Relaxed point defects in TeSeRa2 (R-3m)

Each is one defect in a periodic cell, named by the atoms that it adds and removes. Nearby atoms may have rearranged, and its site needn't be the most stable one. Unless it was free, the lattice is the bulk crystal's, which may come from another functional.

Sb in place of one Te atom (Ra24SbSe12Te11, charge +2, atomic moments summing to 1.4 μB), relaxed in r2SCAN+rVV10:
48
Lattice="9.8991 0 0 4.9495 8.5728 0 0 0 24.3214" pbc="T T T"
Te 4.945 0.01 -0.001
Ra 9.899 5.719 2.155
Ra 2.559 1.482 2.279
Ra 7.351 1.482 2.268
Ra 4.954 5.632 2.263
Se 9.902 2.853 4.035
Se 7.422 7.155 4.036
Se 12.383 7.154 4.038
Se 4.956 2.866 4.121
Ra 0.003 0.003 5.961
Ra 7.46 4.313 6.007
Ra 12.355 4.317 6
Ra 9.911 8.548 5.998
Te 2.478 1.437 8.101
Te 7.434 1.438 8.104
Te 4.955 5.726 8.104
Te 9.905 5.724 8.142
Ra 4.954 2.864 10.275
Ra 9.903 2.86 10.284
Ra 7.423 7.153 10.282
Ra 12.382 7.153 10.282
Se 4.949 0.004 12.157
Se 9.898 0.004 12.157
Se 7.423 4.29 12.157
Se 12.373 4.289 12.157
Ra 2.466 1.427 14.033
Ra 7.424 1.428 14.033
Ra 4.943 5.72 14.031
Ra 9.893 5.716 14.038
Te 4.943 2.858 16.175
Te 9.891 2.861 16.207
Te 7.411 7.145 16.208
Te 12.366 7.148 16.21
Ra 4.936 0.031 18.318
Ra 2.491 4.265 18.316
Ra 7.387 4.268 18.309
Ra 9.893 0.004 18.355
Se 9.89 5.715 20.194
Se 2.464 1.426 20.279
Se 7.424 1.426 20.281
Se 4.945 5.724 20.281
Ra 7.495 7.094 22.048
Ra 12.289 7.097 22.034
Ra 9.89 2.951 22.051
Ra 4.947 2.863 22.161
Sb 9.898 0.012 24.315
Te 7.42 4.297 24.317
Te 12.372 4.295 24.318
